Relaxed crystal structures

C2H2N6 (P21/c), relaxed in r2SCAN+rVV10:
{"group": "P2_1/c", "cell": {"a": 3.461, "b": 11.867, "c": 5.154, "beta": 117.92}, "sites": [["C", "4e", 0.013, 0.0101, 0.136], ["H", "4e", 0.0143, 0.1779, 0.3114], ["N", "4e", 0.0169, 0.6675, 0.5927], ["N", "4e", 0.0306, 0.5879, 0.7749], ["N", "4e", 0.0099, 0.1232, 0.1553]]}

C2H2N6 (P21/c), relaxed in r2SCAN+rVV10:
{"group": "P2_1/c", "cell": {"a": 3.485, "b": 14.841, "c": 9.181, "beta": 108.52}, "sites": [["N", "4e", 0.5333, 0.793, 1.0248], ["N", "4e", 0.088, 0.7689, 0.8003], ["C", "4e", 0.288, 0.7324, 0.9351], ["N", "4e", 0.506, 0.8727, 0.9508], ["C", "4e", 0.2332, 0.8541, 0.8171], ["H", "4e", 0.7385, 0.7816, 0.1336], ["H", "4e", 0.2596, 0.6641, 0.9701], ["N", "4e", 1.0903, 0.9154, 0.6964], ["N", "4e", 1.2522, 0.9903, 0.7142], ["N", "4e", 0.3706, 0.0609, 0.7121]]}

LiCN5H2 (P21/c), relaxed in r2SCAN+rVV10:
{"group": "P2_1/c", "cell": {"a": 4.725, "b": 10.557, "c": 6.817, "beta": 102.26}, "sites": [["Li", "4e", 0.2012, 0.1145, 0.132], ["C", "4e", 0.2253, 0.7367, 0.1779], ["N", "4e", 0.0714, 0.6251, 0.1478], ["N", "4e", 0.1167, 0.6514, 0.6088], ["N", "4e", 0.3273, 0.5677, 0.6828], ["N", "4e", 0.4518, 0.1265, 0.7093], ["N", "4e", 0.4927, 0.7485, 0.2904], ["H", "4e", 0.0819, 0.1226, 0.4826], ["H", "4e", 0.1975, 0.546, 0.1675]]}
